Relaxed structures: Fm-3m NaCl(100) on Pnma BaSi2O5(100)

7 cells of NaCl(100) on 3 of BaSi2O5(100), with [01-3] along [01-1]; the film is strained by +1.7% and −4.0% in the plane and +0.8% along its normal. The learned potential PET-MAD placed the film on the substrate, for up to three pairs of terminations. DFT then relaxed up to 6 Å on each side of the interface, with the rest of the substrate held and the rest of the film rigid, and the same atoms of each slab alone.

The interface (18 Ba, 49 Cl, 49 Na, 90 O and 36 Si atoms), relaxed in r2SCAN+rVV10:
242
Lattice="4.5807 7.658 0 -9.1613 7.658 0 0 0 51.84" pbc="T T F"
Ba -1.319 1.917 6.762
Ba -5.899 9.575 6.762
Ba -1.319 9.575 6.762
O -3.396 3.424 7.11
O 1.185 3.424 7.11
O -7.978 8.065 7.108
O -3.397 8.065 7.108
O 1.184 8.065 7.108
O -3.396 11.082 7.11
O -4.376 5.745 8.082
O 0.204 5.745 8.082
O -4.376 13.403 8.082
Si -3.928 4.213 8.365
Si 0.653 4.213 8.365
Si -8.508 7.277 8.364
Si -3.927 7.277 8.364
Si 0.653 7.277 8.364
Si -3.928 11.871 8.365
O -0.703 3.428 8.891
O -5.281 8.063 8.893
O -0.7 8.063 8.893
O 3.881 8.063 8.893
O -5.284 11.086 8.891
O -0.703 11.086 8.891
O -2.992 4.273 9.716
O 1.588 4.273 9.716
O -7.569 7.214 9.712
O -2.988 7.214 9.712
O 1.592 7.214 9.712
O -2.992 11.931 9.716
Si -1.661 3.472 10.216
Si -6.241 8.017 10.216
Si -1.66 8.017 10.216
Si 2.921 8.017 10.216
Si -6.242 11.13 10.216
Si -1.661 11.13 10.216
O -2.102 1.915 10.496
O -6.683 9.573 10.496
O -2.103 9.573 10.496
O -1.083 4.107 11.536
O -5.664 7.38 11.536
O -1.083 7.38 11.536
O 3.498 7.38 11.536
O -5.664 11.765 11.536
O -1.083 11.765 11.536
Ba -3.584 5.744 12.106
Ba 0.996 5.744 12.106
Ba -3.584 13.402 12.106
Ba -0.996 1.914 13.282
Ba -5.577 9.572 13.282
Ba -0.996 9.573 13.282
O -3.498 3.551 13.852
O 1.083 3.551 13.852
O -8.078 7.936 13.852
O -3.498 7.936 13.852
O 1.083 7.936 13.852
O -3.498 11.209 13.852
O -2.433 5.744 14.873
O 2.148 5.744 14.873
O -2.433 13.402 14.873
Si -2.912 4.201 15.167
Si 1.668 4.201 15.167
Si -7.493 7.286 15.167
Si -2.912 7.286 15.167
Si 1.669 7.286 15.167
Si -2.912 11.859 15.167
O -1.591 3.376 15.664
O -6.171 8.111 15.664
O -1.591 8.111 15.664
O 2.99 8.111 15.664
O -6.171 11.034 15.664
O -1.591 11.034 15.664
O -3.881 4.282 16.483
O 0.7 4.282 16.483
O -8.462 7.205 16.483
O -3.881 7.205 16.483
O 0.7 7.205 16.483
O -3.881 11.94 16.483
Si -0.622 3.457 16.98
Si -5.202 8.03 16.98
Si -0.622 8.03 16.98
Si 3.959 8.03 16.98
Si -5.202 11.115 16.98
Si -0.622 11.115 16.98
O -0.142 1.915 17.274
O -4.723 9.572 17.274
O -0.142 9.572 17.274
O -1.207 4.107 18.295
O -5.788 7.38 18.295
O -1.207 7.38 18.295
O 3.373 7.38 18.295
O -5.788 11.765 18.295
O -1.207 11.765 18.295
Ba -3.287 5.744 18.866
Ba 1.294 5.744 18.866
Ba -3.287 13.402 18.866
Ba -1.294 1.915 20.041
Ba -5.875 9.572 20.041
Ba -1.294 9.572 20.041
O 1.127 3.518 20.563
O -3.465 3.561 20.629
O -7.896 7.933 20.632
O -3.383 7.939 20.613
O 1.206 7.936 20.605
O -3.387 11.197 20.636
O 0.123 5.741 21.584
O -4.487 5.78 21.664
O -4.352 13.416 21.692
Si -4.035 4.226 21.942
Si 0.539 4.178 21.87
Si -3.96 7.314 21.942
Si 0.634 7.267 21.915
Si -3.979 11.842 21.948
Si -8.473 7.308 21.959
O -0.818 3.404 22.34
O 3.925 8.119 22.414
O -5.37 11.096 22.372
O -0.656 8.11 22.459
O -5.247 8.172 22.468
O -0.766 11.071 22.478
O 1.464 4.191 23.207
O 1.654 7.101 23.192
O -2.972 7.222 23.241
O -3.05 4.313 23.252
O -7.514 7.26 23.294
O -3.082 11.82 23.319
Si -1.753 3.4 23.684
Si 2.901 8.05 23.693
Si -6.3 11.156 23.719
Si -1.62 7.995 23.782
Si -6.188 8.104 23.81
O 2.255 9.541 23.817
Si -1.705 11.07 23.82
O -2.077 9.518 24.14
O -6.679 9.623 24.095
O -5.793 12.02 24.936
O -1.144 3.94 25.035
O -1.074 7.168 25.006
O -5.59 7.405 25.097
O 3.503 7.538 25.056
O -1.205 11.828 25.116
Ba 0.925 5.649 25.433
Ba -3.61 5.723 25.466
Ba -3.718 13.443 25.453
Na -1.178 1.904 26.492
Na -1.662 10.627 27.112
Na -5.317 8.457 27.205
Cl 0.907 10.117 27.84
Cl -7.909 8.889 27.885
Cl -2.717 7.715 28.005
Cl -4.291 11.251 27.974
Cl -5.803 5.693 28.096
Cl 2.627 6.56 28.123
Cl -0.467 4.735 28.196
Na 2.161 3.818 28.387
Na 0 7.544 28.37
Na -3.118 4.984 28.656
Na -3.875 13.993 28.671
Na -0.523 4.529 31.038
Na -5.794 5.668 31.023
Na 2.672 6.802 31.021
Cl 0.044 7.324 31.043
Na -2.591 7.934 30.965
Cl -5.2 8.394 30.995
Na -7.788 8.962 31.035
Na 0.775 10.033 31.048
Cl -1.811 10.599 30.998
Na -4.417 11.052 30.976
Cl -1.219 1.834 31.052
Cl 2.113 4.013 31.054
Cl -3.157 5.136 31.186
Cl -3.857 13.851 31.19
Na -1.215 1.837 33.859
Na 2.057 4.025 33.859
Cl -0.561 4.572 33.859
Na -3.178 5.119 33.859
Cl -5.796 5.666 33.859
Cl 2.711 6.76 33.859
Na 0.094 7.307 33.859
Cl -2.524 7.854 33.859
Na -5.141 8.401 33.859
Cl -7.759 8.948 33.859
Cl 0.748 10.042 33.859
Na -1.869 10.589 33.859
Cl -4.487 11.136 33.859
Na -3.832 13.871 33.859
Cl -1.215 1.837 36.656
Cl 2.057 4.025 36.656
Na -0.561 4.572 36.656
Cl -3.178 5.119 36.656
Na -5.796 5.666 36.656
Na 2.711 6.76 36.656
Cl 0.094 7.307 36.656
Na -2.524 7.854 36.656
Cl -5.141 8.401 36.656
Na -7.759 8.948 36.656
Na 0.748 10.042 36.656
Cl -1.869 10.589 36.656
Na -4.487 11.136 36.656
Cl -3.832 13.871 36.656
Na -1.215 1.837 39.453
Na 2.057 4.025 39.453
Cl -0.561 4.572 39.453
Na -3.178 5.119 39.453
Cl -5.796 5.666 39.453
Cl 2.711 6.76 39.453
Na 0.094 7.307 39.453
Cl -2.524 7.854 39.453
Na -5.141 8.401 39.453
Cl -7.759 8.948 39.453
Cl 0.748 10.042 39.453
Na -1.869 10.589 39.453
Cl -4.487 11.136 39.453
Na -3.832 13.871 39.453
Cl -1.21 1.836 42.234
Cl 2.062 4.024 42.234
Cl -3.173 5.118 42.234
Cl 0.099 7.306 42.234
Cl -5.136 8.4 42.234
Cl -1.864 10.588 42.234
Cl -3.827 13.87 42.234
Na -0.55 4.579 42.266
Na -5.785 5.673 42.266
Na 2.722 6.767 42.266
Na -2.513 7.861 42.266
Na -7.748 8.955 42.266
Na 0.759 10.049 42.266
Na -4.476 11.143 42.266
Na -1.21 1.839 44.986
Na 2.062 4.027 44.986
Na -3.173 5.121 44.986
Na 0.099 7.309 44.986
Na -5.136 8.403 44.986
Na -1.865 10.591 44.986
Na -3.828 13.873 44.986
Cl -0.556 4.571 45.097
Cl -5.791 5.665 45.097
Cl 2.715 6.759 45.097
Cl -2.52 7.853 45.097
Cl -7.754 8.947 45.097
Cl 0.752 10.041 45.097
Cl -4.483 11.135 45.097

The strained slab of Fm-3m NaCl(100) alone (49 Cl and 49 Na atoms), relaxed in r2SCAN+rVV10:
98
Lattice="4.5807 7.658 0 -9.1613 7.658 0 0 0 30.24" pbc="T T F"
Cl -0.557 4.566 6.685
Cl -5.795 5.659 6.692
Cl 2.715 6.756 6.681
Cl -2.521 7.847 6.684
Cl -7.755 8.946 6.683
Cl 0.749 10.035 6.681
Cl -4.484 11.13 6.684
Na -1.212 1.838 6.792
Na 2.061 4.025 6.796
Na -3.179 5.113 6.799
Na 0.097 7.301 6.798
Na -5.139 8.394 6.794
Na -1.867 10.585 6.797
Na -3.827 13.87 6.795
Cl -1.217 1.825 9.539
Cl 2.057 4.023 9.541
Na -0.558 4.573 9.503
Cl -3.176 5.115 9.539
Na -5.795 5.666 9.5
Na 2.717 6.766 9.499
Cl 0.095 7.304 9.541
Na -2.522 7.851 9.501
Cl -5.141 8.396 9.539
Na -7.758 8.948 9.5
Na 0.751 10.041 9.5
Cl -1.867 10.589 9.54
Na -4.486 11.133 9.5
Cl -3.831 13.867 9.54
Na -1.217 1.834 12.321
Na 2.055 4.022 12.321
Cl -0.563 4.569 12.321
Na -3.18 5.116 12.321
Cl -5.798 5.663 12.321
Cl 2.709 6.757 12.321
Na 0.092 7.304 12.321
Cl -2.526 7.851 12.321
Na -5.143 8.398 12.321
Cl -7.761 8.945 12.321
Cl 0.746 10.039 12.321
Na -1.871 10.586 12.321
Cl -4.489 11.133 12.321
Na -3.835 13.868 12.321
Cl -1.217 1.834 15.118
Cl 2.055 4.022 15.118
Na -0.563 4.569 15.118
Cl -3.18 5.116 15.118
Na -5.798 5.663 15.118
Na 2.709 6.757 15.118
Cl 0.092 7.304 15.118
Na -2.526 7.851 15.118
Cl -5.143 8.398 15.118
Na -7.761 8.945 15.118
Na 0.746 10.039 15.118
Cl -1.871 10.586 15.118
Na -4.489 11.133 15.118
Cl -3.835 13.868 15.118
Na -1.217 1.834 17.915
Na 2.055 4.022 17.915
Cl -0.563 4.569 17.915
Na -3.18 5.116 17.915
Cl -5.798 5.663 17.915
Cl 2.709 6.757 17.915
Na 0.092 7.304 17.915
Cl -2.526 7.851 17.915
Na -5.143 8.398 17.915
Cl -7.761 8.945 17.915
Cl 0.746 10.039 17.915
Na -1.871 10.586 17.915
Cl -4.489 11.133 17.915
Na -3.835 13.868 17.915
Cl -1.212 1.833 20.696
Cl 2.06 4.021 20.696
Na -0.552 4.577 20.728
Cl -3.175 5.115 20.696
Na -5.787 5.671 20.728
Na 2.72 6.765 20.728
Cl 0.097 7.303 20.696
Na -2.515 7.859 20.728
Cl -5.138 8.397 20.696
Na -7.75 8.953 20.728
Na 0.757 10.047 20.728
Cl -1.866 10.585 20.696
Na -4.478 11.141 20.728
Cl -3.829 13.867 20.696
Na -1.212 1.836 23.448
Na 2.059 4.024 23.448
Na -3.176 5.118 23.448
Na 0.096 7.306 23.448
Na -5.139 8.4 23.448
Na -1.867 10.588 23.448
Na -3.83 13.87 23.448
Cl -0.559 4.568 23.559
Cl -5.794 5.662 23.559
Cl 2.713 6.756 23.559
Cl -2.522 7.85 23.559
Cl -7.757 8.944 23.559
Cl 0.75 10.038 23.559
Cl -4.485 11.132 23.559
